Relaxed point defects in ZrCaCu2O4 (Pbcm)

Each is one defect in a periodic cell, named by the atoms that it adds and removes. Nearby atoms may have rearranged, and its site needn't be the most stable one. Unless it was free, the lattice is the bulk crystal's, which may come from another functional.

Zr in place of one O atom (Ca16Cu32O63Zr17, charge +3, atomic moments summing to 0.8 μB), loosely relaxed in r2SCAN:
128
Lattice="-6.8973 0 11.449 -6.8973 0 -11.449 -6.8973 -11.6773 0" pbc="T T T"
Cu -14.47 -11.343 -8.589
Cu -11.49 -5.292 -8.593
Cu -9.254 -2.318 -8.596
Zr -11.019 -9.361 -8.43
O -12.591 -8.628 -7.209
O -11.253 -10.997 -7.012
O -9.607 -8.459 -7.038
O -14.503 -11.272 -6.773
O -7.63 -5.358 -6.779
O -11.39 -5.303 -6.788
O -6.15 -2.538 -6.772
O -9.279 -2.325 -6.79
Zr -12.898 -10.237 -5.786
Ca -11.224 -7.317 -5.657
Ca -9.499 -4.397 -5.722
Ca -11.174 -1.463 -5.714
Zr -7.77 -1.483 -5.724
Ca -9.436 -10.248 -5.502
O -14.375 -9.113 -4.757
O -9.256 -6.565 -4.815
O -6.093 -0.391 -4.767
O -11.42 -9.409 -4.673
O -13.072 -6.258 -4.684
O -11.404 -3.547 -4.678
O -7.615 -3.319 -4.691
O -9.261 -0.572 -4.68
Cu -9.209 -6.499 -2.99
Cu -11.472 -9.36 -2.866
Cu -14.41 -9.026 -2.869
Cu -13.203 -6.312 -2.851
Cu -6.287 -6.336 -2.926
Cu -11.465 -3.478 -2.873
Cu -4.557 -3.489 -2.871
Cu -7.572 -3.26 -2.865
Cu -9.24 -0.571 -2.874
Cu -2.332 -0.617 -2.854
Cu -6.199 -0.391 -2.924
Cu -7.491 -9.013 -2.842
O -9.356 -6.359 -1.173
O -11.38 -9.332 -1.069
O -6.194 -6.228 -1.075
O -4.513 -3.485 -1.071
O -11.397 -3.44 -1.069
O -14.527 -3.286 -1.087
O -9.333 -0.547 -1.067
O -2.416 -0.538 -1.054
O -6.207 -0.37 -1.085
O -18.389 -9.348 -0.969
O -14.555 -9.058 -1.006
O -7.535 -9.095 -0.956
O -13.13 -6.248 -1.008
O -7.653 -3.271 -1.039
O -13.031 -0.348 -0.983
O -16.208 -6.574 -0.898
Ca -16.4 -10.168 -0.097
Zr -7.868 -7.179 -0.116
Zr -12.923 -10.204 -0.042
Ca -11.201 -7.26 -0.047
Ca -4.366 -7.257 0.025
Ca -2.63 -4.371 -0.035
Zr -12.917 -4.313 -0.026
Ca -9.523 -4.314 -0.009
Zr -6.043 -4.326 -0.027
Zr -0.924 -1.462 -0.041
Ca -11.189 -1.416 -0.018
Zr -7.793 -1.406 0.001
Ca -4.32 -1.426 -0.009
Ca -9.523 -10.179 0.052
Zr -6.086 -10.242 0.062
Zr -14.577 -7.217 0.139
O -7.675 -11.295 1.043
O -14.545 -11.216 1.029
O -12.995 -8.346 1.008
O -9.317 -8.068 1.04
O -7.665 -5.398 0.998
O -14.52 -5.281 0.997
O -11.42 -5.207 1.042
O -4.54 -5.2 1.05
O -13.069 -2.482 1.034
O -6.196 -2.474 1.021
O -9.337 -2.257 1.05
O -2.404 -2.316 1.041
O -11.433 -11.057 1.063
O -18.324 -10.841 1.407
O -16.79 -8.498 1.493
Cu -6.51 -8.196 2.323
Cu -13.187 -8.227 2.843
Cu -9.099 -8.085 2.846
Cu -15.564 -7.714 2.775
Cu -14.467 -5.566 2.829
Cu -7.542 -5.604 2.828
Cu -6.19 -2.449 2.847
Cu -9.38 -2.235 2.849
Cu -14.462 -11.25 2.867
Cu -11.457 -11.101 2.874
Cu -11.462 -5.261 2.853
Cu -13.075 -2.503 2.86
Cu -11.891 -0.401 2.88
O -9.305 -2.314 4.642
O -14.513 -11.256 4.708
O -11.394 -11.064 4.687
O -13.004 -8.409 4.673
O -9.211 -8.117 4.663
O -7.623 -5.51 4.674
O -11.408 -5.266 4.658
O -6.141 -2.512 4.669
Zr -14.672 -7.326 5.45
Ca -9.478 -10.203 5.698
Ca -11.22 -7.317 5.718
Ca -9.514 -4.36 5.671
Zr -6.004 -4.372 5.67
Ca -11.16 -1.484 5.734
Zr -7.757 -1.469 5.68
Zr -12.898 -10.226 5.795
Zr -12.919 -4.415 5.759
Zr -7.868 -7.202 5.889
O -14.506 -9.084 6.745
O -13.149 -6.321 6.674
O -7.623 -3.355 6.699
O -11.356 -9.355 6.841
O -11.38 -3.53 6.774
O -9.278 -0.665 6.796
O -6.172 -0.424 6.782
O -9.362 -6.406 6.891
Cu -7.564 -3.3 8.527
Cu -6.193 -0.406 8.618
Cu -11.507 -9.326 8.655
Cu -9.253 -6.559 8.718

Zr in place of one O atom (Ca16Cu32O63Zr17, charge +1, atomic moments summing to 0.7 μB), loosely relaxed in r2SCAN:
128
Lattice="-6.8973 0 11.449 -6.8973 0 -11.449 -6.8973 -11.6773 0" pbc="T T T"
Cu -14.44 -11.252 -8.602
Zr -11.168 -9.493 -8.646
Cu -11.495 -5.331 -8.593
Cu -9.327 -2.325 -8.593
O -12.548 -8.6 -7.171
O -11.198 -10.917 -7.036
O -14.448 -11.262 -6.781
O -7.587 -5.476 -6.763
O -11.343 -5.275 -6.795
O -9.272 -2.299 -6.789
O -9.262 -8.193 -6.702
O -6.169 -2.563 -6.738
Zr -12.845 -10.202 -5.788
Zr -7.728 -1.465 -5.754
Ca -16.34 -10.197 -5.719
Ca -9.474 -4.372 -5.736
Ca -11.151 -1.451 -5.663
Ca -11.142 -7.283 -5.64
Zr -7.724 -7.291 -5.643
Ca -9.389 -10.208 -5.541
O -14.34 -9.05 -4.893
O -13.086 -6.296 -4.833
O -6.049 -0.382 -4.774
O -11.354 -9.39 -4.662
O -11.38 -3.538 -4.672
O -7.615 -3.317 -4.694
O -9.216 -0.573 -4.665
O -9.248 -6.409 -4.61
Cu -14.401 -9.007 -3.015
Cu -13.201 -6.315 -3.007
Cu -11.504 -9.344 -2.861
Cu -11.483 -3.47 -2.87
Cu -4.557 -3.489 -2.861
Cu -7.571 -3.261 -2.871
Cu -9.242 -0.576 -2.863
Cu -2.346 -0.603 -2.867
Cu -6.184 -0.352 -2.934
Cu -9.209 -6.403 -2.796
Cu -6.274 -6.312 -2.785
Cu -7.433 -9.015 -2.71
O -13.101 -6.209 -1.162
O -11.493 -9.312 -1.054
O -14.578 -9.127 -1.15
O -16.29 -6.543 -1.093
O -4.555 -3.519 -1.06
O -11.494 -3.449 -1.059
O -7.652 -3.251 -1.055
O -9.389 -0.574 -1.06
O -2.45 -0.555 -1.069
O -6.241 -0.334 -1.09
O -18.42 -9.347 -0.998
O -9.397 -6.367 -0.995
O -14.61 -3.346 -1.049
O -13.06 -0.403 -0.961
O -6.278 -6.264 -0.943
O -7.558 -9.027 -0.839
Zr -14.578 -7.223 -0.269
Ca -16.433 -10.179 -0.171
Ca -9.566 -4.297 -0.054
Ca -4.357 -1.443 -0.058
Zr -12.98 -10.221 0.01
Ca -9.57 -10.181 0.004
Zr -6.141 -10.24 0.037
Ca -11.252 -7.264 0.006
Ca -4.4 -7.257 -0.03
Ca -2.679 -4.398 -0.014
Zr -12.972 -4.305 0.029
Zr -6.113 -4.345 0.043
Zr -0.964 -1.481 -0.026
Zr -7.827 -1.428 -0.007
Ca -11.234 -1.437 0.083
Zr -7.939 -7.157 0.219
O -7.714 -11.31 1.029
O -14.614 -11.207 1.02
O -13.259 -8.308 1.015
O -9.506 -8.184 1.041
O -14.574 -5.527 0.992
O -7.738 -5.211 1.03
O -13.175 -2.53 1.03
O -6.204 -2.434 1.028
O -9.312 -2.295 1.039
O -2.469 -2.332 1.043
O -11.472 -11.075 1.056
O -11.471 -5.208 1.055
O -4.55 -5.231 1.053
O -18.285 -10.9 1.299
O -16.792 -8.486 1.434
Cu -6.505 -8.268 2.355
Cu -8.889 -8.026 2.82
Cu -7.382 -6.094 2.808
Cu -14.498 -5.59 2.845
Cu -14.516 -11.214 2.863
Cu -11.501 -11.151 2.87
Cu -13.247 -8.301 2.859
Cu -15.812 -7.94 2.934
Cu -11.503 -5.187 2.866
Cu -12.836 -2.442 2.866
Cu -6.14 -2.37 2.854
Cu -9.516 -2.206 2.857
Cu -11.355 -0.557 2.88
O -9.379 -8.225 4.632
O -7.616 -5.273 4.605
O -14.495 -11.232 4.704
O -11.366 -11.08 4.682
O -13.066 -8.358 4.692
O -11.385 -5.239 4.671
O -6.099 -2.466 4.678
O -9.221 -2.336 4.659
Zr -7.771 -7.228 5.381
Zr -6.003 -4.377 5.65
Ca -11.162 -7.302 5.728
Ca -9.457 -4.362 5.729
Ca -11.131 -1.48 5.658
Zr -7.726 -1.46 5.694
Zr -12.868 -10.216 5.752
Zr -12.886 -4.379 5.759
O -9.187 -6.463 6.673
O -11.352 -9.354 6.824
O -13.037 -6.241 6.824
O -11.355 -3.499 6.782
O -7.562 -3.302 6.752
O -9.27 -0.629 6.779
O -6.15 -0.379 6.804
O -14.429 -9.127 6.888
Cu -9.189 -6.566 8.504
Cu -11.528 -9.327 8.631
Cu -7.578 -3.286 8.577
Cu -6.205 -0.403 8.641

Zr in place of one O atom (Ca16Cu32O63Zr17, charge +5, atomic moments summing to 0.6 μB), relaxed in r2SCAN:
128
Lattice="-6.8973 0 11.449 -6.8973 0 -11.449 -6.8973 -11.6773 0" pbc="T T T"
O -10.811 -5.651 -9.899
Cu -14.512 -11.233 -8.605
Cu -13.148 -8.378 -8.578
Cu -9.198 -2.494 -8.59
Zr -9.518 -6.024 -8.342
O -9.372 -7.744 -7.192
O -7.903 -5.412 -6.957
O -11.069 -5.306 -6.983
O -14.531 -11.229 -6.785
O -11.35 -11.011 -6.828
O -6.146 -2.49 -6.828
O -9.27 -2.397 -6.791
O -13.063 -8.314 -6.749
Zr -12.915 -10.201 -5.762
Zr -7.777 -1.407 -5.788
Zr -14.689 -7.308 -5.676
Zr -7.749 -7.26 -5.724
Ca -9.519 -10.251 -5.645
Ca -11.246 -7.288 -5.616
Ca -9.468 -4.308 -5.444
O -11.395 -9.348 -4.668
O -14.501 -9.155 -4.674
O -9.304 -6.496 -4.665
O -13.056 -6.16 -4.709
O -11.452 -3.507 -4.737
O -7.551 -3.267 -4.709
O -9.314 -0.61 -4.732
O -6.165 -0.387 -4.724
Cu -11.453 -9.325 -2.863
Cu -7.63 -9.091 -2.902
Cu -9.201 -6.494 -2.85
Cu -13.217 -6.168 -2.865
Cu -6.259 -6.235 -2.911
Cu -11.484 -3.463 -2.932
Cu -7.503 -3.268 -2.891
Cu -9.241 -0.651 -2.931
Cu -2.313 -0.644 -2.865
Cu -6.222 -0.44 -2.883
Cu -14.467 -9.087 -2.845
Cu -4.606 -3.608 -2.811
O -18.326 -9.326 -1.074
O -11.4 -9.345 -1.058
O -7.629 -9.185 -1.065
O -6.159 -6.264 -1.056
O -11.278 -3.461 -1.126
O -7.679 -3.342 -1.075
O -9.276 -0.663 -1.121
O -2.413 -0.661 -1.058
O -14.545 -9.147 -0.997
O -9.293 -6.421 -1.041
O -13.148 -6.211 -0.986
O -4.459 -3.693 -0.98
O -14.507 -3.408 -1.049
O -6.166 -0.456 -1.042
O -13.058 -0.439 -1.041
O -16.209 -6.67 -0.939
Ca -16.418 -10.275 -0.24
Zr -6.192 -4.352 -0.193
Zr -12.782 -4.261 -0.178
Zr -12.887 -10.275 -0.043
Ca -9.509 -10.261 -0.019
Zr -19.824 -10.247 -0.015
Zr -7.793 -7.368 -0.022
Zr -14.532 -7.317 -0.003
Ca -11.162 -7.325 0.037
Ca -4.406 -7.322 -0.011
Ca -16.345 -4.485 -0.037
Ca -4.274 -1.54 0.03
Zr -0.89 -1.476 -0.024
Ca -11.159 -1.417 0.022
Zr -7.792 -1.419 0.032
Ca -9.487 -4.393 0.061
O -14.573 -11.261 1.008
O -7.625 -11.319 1.02
O -11.414 -11.134 1.046
O -18.232 -11.029 1.018
O -13.05 -8.402 1.036
O -6.206 -8.39 1.038
O -7.566 -5.451 1.033
O -11.436 -5.221 1.042
O -6.192 -2.589 0.981
O -13.017 -2.548 0.981
O -9.293 -8.196 1.058
O -2.348 -2.442 1.054
O -9.288 -2.328 1.071
O -14.96 -5.848 1.481
Cu -16.083 -8.919 2.694
Cu -14.652 -11.084 2.84
Cu -18.092 -10.874 2.817
Cu -13.209 -8.511 2.849
Cu -11.412 -5.193 2.849
Cu -13.826 -4.93 2.79
Cu -5.217 -4.896 2.78
Cu -13.082 -2.579 2.801
Cu -6.229 -2.638 2.794
Cu -11.47 -11.044 2.851
Cu -9.235 -8.195 2.865
Cu -7.592 -5.438 2.854
Cu -9.24 -2.355 2.872
O -11.373 -5.205 4.648
O -6.17 -2.505 4.602
O -14.577 -11.243 4.669
O -11.422 -11.024 4.653
O -13.14 -8.338 4.663
O -9.287 -8.131 4.67
O -7.64 -5.444 4.67
O -9.288 -2.349 4.673
Zr -6.015 -4.362 5.6
Ca -4.296 -1.442 5.625
Zr -12.936 -10.215 5.725
Ca -11.193 -7.282 5.684
Zr -12.889 -4.291 5.697
Zr -7.772 -1.453 5.704
Ca -11.184 -1.429 5.688
Ca -9.519 -10.186 5.756
Ca -9.48 -4.377 5.801
O -14.613 -9.096 6.701
O -13.15 -6.183 6.67
O -7.526 -3.352 6.709
O -6.181 -0.4 6.733
O -11.457 -9.297 6.771
O -11.431 -3.506 6.811
O -9.287 -0.621 6.779
O -9.306 -6.454 6.855
Cu -11.502 -9.25 8.574
Cu -7.472 -3.392 8.556
Cu -6.225 -0.468 8.573
Cu -9.243 -6.634 8.667

Zr in place of one O atom (Ca16Cu32O63Zr17, charge -1, atomic moments summing to 0.7 μB), loosely relaxed in r2SCAN:
128
Lattice="-6.8973 0 11.449 -6.8973 0 -11.449 -6.8973 -11.6773 0" pbc="T T T"
Zr -13.008 -10.254 -11.235
Cu -13.193 -8.326 -8.965
Cu -13.865 -10.631 -8.615
Zr -10.847 -9.526 -8.627
Cu -11.483 -5.403 -8.597
Cu -9.363 -2.384 -8.6
O -11.223 -10.988 -6.993
O -9.697 -8.478 -7.027
O -14.538 -11.293 -6.869
O -12.931 -8.297 -6.772
O -11.374 -5.291 -6.777
O -6.116 -2.512 -6.777
O -9.312 -2.35 -6.8
O -7.607 -5.273 -6.726
Zr -12.969 -10.188 -5.906
Zr -7.763 -1.428 -5.82
Ca -9.488 -4.385 -5.689
Ca -11.194 -1.456 -5.711
Ca -4.283 -1.44 -5.659
Ca -11.224 -7.311 -5.579
Ca -9.464 -10.213 -5.51
O -14.472 -9.16 -4.77
O -9.214 -6.55 -4.779
O -6.157 -0.373 -4.773
O -11.454 -9.46 -4.686
O -13.107 -6.203 -4.682
O -11.403 -3.52 -4.685
O -7.591 -3.266 -4.7
O -9.274 -0.588 -4.729
Cu -11.5 -9.443 -2.883
Cu -14.456 -9.063 -2.901
Cu -9.147 -6.495 -2.945
Cu -6.307 -6.356 -2.871
Cu -11.496 -3.469 -2.886
Cu -4.568 -3.473 -2.873
Cu -7.565 -3.237 -2.875
Cu -9.231 -0.63 -2.932
Cu -6.233 -0.398 -2.931
Cu -7.472 -8.991 -2.769
Cu -13.269 -6.25 -2.847
Cu -2.345 -0.585 -2.843
O -11.388 -9.389 -1.086
O -9.336 -6.359 -1.126
O -11.444 -3.471 -1.084
O -4.567 -3.491 -1.079
O -14.545 -3.253 -1.074
O -7.656 -3.262 -1.05
O -9.323 -0.628 -1.127
O -6.235 -0.379 -1.087
O -18.449 -9.355 -0.955
O -14.54 -9.071 -1.03
O -16.199 -6.585 -0.96
O -13.2 -6.263 -0.993
O -6.228 -6.256 -1.015
O -2.421 -0.552 -1.043
O -13.057 -0.349 -0.93
O -7.503 -9.064 -0.843
Ca -16.404 -10.194 -0.29
Ca -11.259 -7.276 -0.127
Ca -11.209 -1.437 -0.061
Zr -12.95 -10.18 -0.032
Ca -4.36 -7.27 -0.006
Zr -12.986 -4.37 -0.038
Zr -6.084 -4.361 0.023
Ca -9.557 -4.309 -0.033
Zr -7.798 -1.425 0.007
Ca -4.34 -1.438 -0.046
Ca -9.538 -10.193 0.077
Zr -7.91 -7.175 0.097
Zr -0.942 -1.444 0.058
Zr -14.693 -7.281 0.291
O -14.578 -11.23 1.016
O -13 -8.372 1.004
O -9.463 -8.106 1.005
O -14.593 -5.256 0.976
O -7.722 -5.27 0.986
O -11.457 -5.225 1.033
O -4.521 -5.205 1.036
O -13.078 -2.493 1.04
O -6.201 -2.46 1.029
O -2.469 -2.357 1.04
O -7.728 -11.334 1.094
O -11.465 -11.096 1.062
O -9.363 -2.253 1.058
O -18.074 -10.987 1.256
O -16.557 -8.504 1.294
Cu -8.826 -8.089 2.796
Cu -7.26 -6.116 2.767
Cu -14.431 -5.741 2.842
Cu -14.512 -11.263 2.862
Cu -11.518 -11.174 2.872
Cu -13.366 -8.016 2.873
Cu -15.702 -7.706 2.873
Cu -11.542 -5.271 2.851
Cu -12.976 -2.498 2.856
Cu -6.174 -2.362 2.853
Cu -9.464 -2.158 2.86
Cu -11.612 -0.451 2.861
O -9.324 -8.186 4.616
O -7.599 -5.37 4.603
O -14.523 -11.238 4.708
O -11.434 -11.08 4.686
O -12.957 -8.401 4.728
O -11.397 -5.263 4.662
O -6.154 -2.474 4.673
O -9.328 -2.285 4.656
Zr -14.628 -7.28 5.432
Zr -7.731 -7.277 5.503
Ca -9.488 -10.206 5.694
Ca -9.469 -4.398 5.702
Zr -6.024 -4.403 5.668
Zr -7.757 -1.451 5.688
Zr -12.911 -10.194 5.804
Ca -11.144 -7.306 5.788
Zr -12.909 -4.396 5.761
O -13.109 -6.292 6.719
O -7.62 -3.307 6.719
O -14.513 -9.076 6.79
O -9.198 -6.468 6.789
O -11.345 -3.51 6.779
O -9.275 -0.632 6.807
O -6.199 -0.406 6.824
O -11.359 -9.378 6.865
Cu -7.558 -3.267 8.549
Cu -9.168 -6.568 8.63
Cu -11.553 -9.333 8.671
Cu -6.223 -0.382 8.666
Ca -9.543 -4.379 11.329

Zr in place of one Ca atom (Ca15Cu32O64Zr17, charge +2), relaxed in r2SCAN:
128
Lattice="-6.8973 0 11.449 -6.8973 0 -11.449 -6.8973 -11.6773 0" pbc="T T T"
Cu -14.425 -11.262 -8.588
Cu -13.091 -8.356 -8.589
Cu -11.46 -5.245 -8.587
Cu -9.239 -2.329 -8.589
O -14.515 -11.28 -6.767
O -11.39 -11.069 -6.788
O -13.073 -8.357 -6.761
O -9.292 -8.173 -6.8
O -7.627 -5.434 -6.764
O -11.399 -5.239 -6.785
O -6.177 -2.513 -6.763
O -9.301 -2.312 -6.783
Zr -12.92 -10.217 -5.725
Ca -9.497 -10.216 -5.692
Ca -11.196 -7.295 -5.736
Zr -7.781 -7.292 -5.727
Zr -12.92 -4.377 -5.725
Ca -9.502 -4.379 -5.725
Ca -11.197 -1.461 -5.712
Zr -7.777 -1.464 -5.722
O -11.402 -9.349 -4.663
O -14.527 -9.17 -4.689
O -9.302 -6.442 -4.664
O -13.072 -6.243 -4.686
O -11.399 -3.519 -4.663
O -7.627 -3.324 -4.686
O -9.29 -0.584 -4.651
O -6.173 -0.398 -4.684
Cu -14.566 -9.253 -2.863
Cu -11.472 -9.339 -2.863
Cu -7.53 -9.173 -2.862
Cu -9.241 -6.424 -2.857
Cu -13.151 -6.262 -2.862
Cu -6.243 -6.229 -2.862
Cu -11.458 -3.51 -2.861
Cu -4.559 -3.501 -2.863
Cu -7.567 -3.323 -2.863
Cu -2.337 -0.58 -2.864
Cu -9.24 -0.423 -2.854
Cu -6.27 -0.385 -2.858
O -11.428 -9.35 -1.052
O -11.402 -3.522 -1.051
O -4.512 -3.498 -1.053
O -2.384 -0.571 -1.053
O -18.057 -9.431 -1.03
O -14.714 -9.269 -1.018
O -7.534 -9.182 -1.031
O -16.215 -6.459 -1.039
O -9.288 -6.451 -1.046
O -13.101 -6.283 -1.028
O -6.164 -6.236 -1.029
O -14.521 -3.324 -1.031
O -7.658 -3.284 -1.032
O -13.015 -0.382 -1.023
O -9.325 -0.37 -1.018
O -6.23 -0.388 -1.015
Zr -19.816 -10.215 0.001
Zr -16.389 -10.22 -0.001
Zr -12.91 -10.215 -0.003
Ca -9.489 -10.217 0.002
Zr -14.666 -7.267 -0.015
Ca -11.191 -7.306 0.018
Zr -7.77 -7.287 0.017
Ca -4.309 -7.274 0.002
Zr -12.917 -4.379 0.006
Ca -9.509 -4.389 0.01
Zr -6.02 -4.376 -0.008
Ca -2.613 -4.365 -0.009
Ca -11.205 -1.478 -0.004
Zr -7.77 -1.488 0.016
Ca -4.292 -1.45 -0.018
O -7.534 -11.251 1.03
O -14.712 -11.166 1.017
O -18.059 -11 1.031
O -16.224 -8.388 1.014
O -13.127 -8.368 1.016
O -6.117 -8.371 1.023
O -14.555 -5.47 1.031
O -7.624 -5.432 1.03
O -13.061 -2.519 1.027
O -6.204 -2.471 1.028
O -9.32 -2.296 1.039
O -2.389 -2.303 1.048
O -11.431 -11.082 1.052
O -9.281 -8.183 1.052
O -11.41 -5.258 1.052
O -4.506 -5.232 1.052
Cu -14.564 -11.183 2.862
Cu -11.473 -11.096 2.862
Cu -18.204 -11.021 2.86
Cu -13.17 -8.367 2.86
Cu -16.137 -8.335 2.851
Cu -9.233 -8.177 2.863
Cu -14.462 -5.437 2.862
Cu -7.556 -5.44 2.862
Cu -11.456 -5.257 2.861
Cu -13.138 -2.525 2.86
Cu -6.254 -2.493 2.862
Cu -9.258 -2.292 2.858
O -14.525 -11.265 4.687
O -11.402 -11.086 4.662
O -13.071 -8.356 4.686
O -9.3 -8.152 4.664
O -7.626 -5.438 4.688
O -11.396 -5.241 4.664
O -6.174 -2.511 4.685
O -9.3 -2.314 4.661
Zr -12.919 -10.217 5.724
Ca -9.497 -10.218 5.689
Ca -11.198 -7.296 5.726
Zr -7.777 -7.297 5.727
Zr -12.916 -4.378 5.723
Ca -9.501 -4.378 5.723
Ca -11.199 -1.46 5.723
Zr -7.777 -1.46 5.722
O -11.391 -9.365 6.788
O -14.516 -9.155 6.765
O -9.299 -6.44 6.787
O -13.076 -6.242 6.761
O -11.396 -3.516 6.784
O -7.628 -3.32 6.76
O -9.3 -0.604 6.783
O -6.177 -0.399 6.762
Cu -11.306 -9.414 8.589
Cu -9.254 -6.459 8.59
Cu -7.559 -3.316 8.585
Cu -6.194 -0.398 8.589
Zr -7.771 -1.469 11.429

Zr in place of one Ca atom (Ca15Cu32O64Zr17, charge +1, atomic moments summing to 0.7 μB), loosely relaxed in r2SCAN:
128
Lattice="-6.8973 0 11.449 -6.8973 0 -11.449 -6.8973 -11.6773 0" pbc="T T T"
Cu -14.431 -11.271 -8.589
Cu -13.11 -8.353 -8.59
Cu -11.461 -5.237 -8.589
Cu -9.24 -2.336 -8.579
O -14.528 -11.283 -6.763
O -11.399 -11.065 -6.836
O -13.076 -8.35 -6.764
O -9.293 -8.164 -6.839
O -7.628 -5.429 -6.764
O -11.397 -5.24 -6.787
O -6.184 -2.512 -6.755
O -9.3 -2.306 -6.77
Zr -7.782 -7.3 -5.752
Zr -12.92 -10.219 -5.749
Ca -9.501 -10.213 -5.729
Ca -11.197 -7.299 -5.743
Zr -12.92 -4.378 -5.726
Ca -9.504 -4.378 -5.726
Ca -11.195 -1.456 -5.701
Zr -7.782 -1.457 -5.698
O -11.402 -9.359 -4.677
O -14.522 -9.172 -4.685
O -9.3 -6.448 -4.68
O -13.072 -6.244 -4.687
O -11.398 -3.518 -4.663
O -7.628 -3.329 -4.686
O -6.162 -0.398 -4.691
O -9.289 -0.592 -4.61
Cu -11.455 -9.342 -2.871
Cu -14.567 -9.25 -2.856
Cu -7.534 -9.165 -2.861
Cu -9.24 -6.42 -2.871
Cu -13.162 -6.252 -2.863
Cu -6.253 -6.228 -2.866
Cu -11.46 -3.52 -2.861
Cu -4.555 -3.494 -2.864
Cu -7.549 -3.339 -2.862
Cu -2.345 -0.574 -2.863
Cu -6.259 -0.401 -2.863
Cu -9.225 -0.43 -2.8
O -11.412 -9.35 -1.062
O -9.29 -6.447 -1.062
O -11.402 -3.53 -1.054
O -4.504 -3.502 -1.056
O -2.395 -0.578 -1.054
O -18.137 -9.379 -0.976
O -14.626 -9.23 -1.004
O -7.577 -9.169 -1.029
O -16.211 -6.426 -1.043
O -13.082 -6.267 -1.032
O -6.172 -6.235 -1.035
O -14.521 -3.329 -1.035
O -7.645 -3.297 -1.032
O -13.049 -0.407 -1.026
O -9.32 -0.446 -0.964
O -6.199 -0.396 -1.025
Zr -19.824 -10.216 -0.002
Zr -16.387 -10.217 -0.007
Zr -12.902 -10.217 -0.001
Ca -9.497 -10.216 0.002
Zr -14.657 -7.277 -0.03
Ca -11.187 -7.303 0.008
Zr -7.777 -7.285 0.019
Ca -4.309 -7.272 0.002
Zr -12.92 -4.378 0.013
Ca -9.505 -4.395 -0.002
Zr -6.023 -4.376 -0.015
Ca -2.607 -4.361 0.002
Ca -11.208 -1.484 -0.002
Zr -7.76 -1.48 0.034
Ca -4.291 -1.453 -0.01
Zr -0.879 -1.472 -0.018
O -7.575 -11.264 1.028
O -14.63 -11.201 1.003
O -18.136 -11.05 0.968
O -13.094 -8.36 1.024
O -16.216 -8.315 0.964
O -6.15 -8.349 1.025
O -14.541 -5.457 1.031
O -7.622 -5.427 1.034
O -13.071 -2.522 1.037
O -6.184 -2.488 1.035
O -9.315 -2.331 1.043
O -11.414 -11.085 1.062
O -9.293 -8.177 1.057
O -11.403 -5.254 1.055
O -4.507 -5.226 1.052
O -2.395 -2.308 1.061
Cu -18.232 -11.016 2.799
Cu -16.124 -8.328 2.8
Cu -14.568 -11.186 2.854
Cu -11.455 -11.094 2.871
Cu -13.158 -8.35 2.861
Cu -9.241 -8.183 2.867
Cu -14.444 -5.422 2.862
Cu -7.535 -5.431 2.865
Cu -11.453 -5.264 2.863
Cu -13.154 -2.525 2.868
Cu -6.261 -2.499 2.866
Cu -9.239 -2.335 2.858
O -14.522 -11.263 4.683
O -11.402 -11.077 4.677
O -13.061 -8.356 4.689
O -9.303 -8.161 4.671
O -7.623 -5.439 4.691
O -11.397 -5.251 4.668
O -6.173 -2.509 4.691
O -9.3 -2.324 4.66
Zr -12.92 -10.213 5.746
Ca -9.5 -10.222 5.726
Ca -11.197 -7.304 5.746
Zr -7.78 -7.302 5.736
Zr -12.916 -4.379 5.724
Ca -9.501 -4.378 5.723
Ca -11.196 -1.451 5.703
Zr -7.782 -1.452 5.716
O -11.398 -9.368 6.829
O -14.529 -9.152 6.762
O -9.301 -6.43 6.79
O -13.083 -6.243 6.757
O -11.398 -3.506 6.78
O -7.624 -3.319 6.756
O -9.305 -0.592 6.78
O -6.18 -0.402 6.764
Cu -11.33 -9.414 8.641
Cu -9.239 -6.419 8.592
Cu -7.541 -3.326 8.583
Cu -6.216 -0.397 8.59
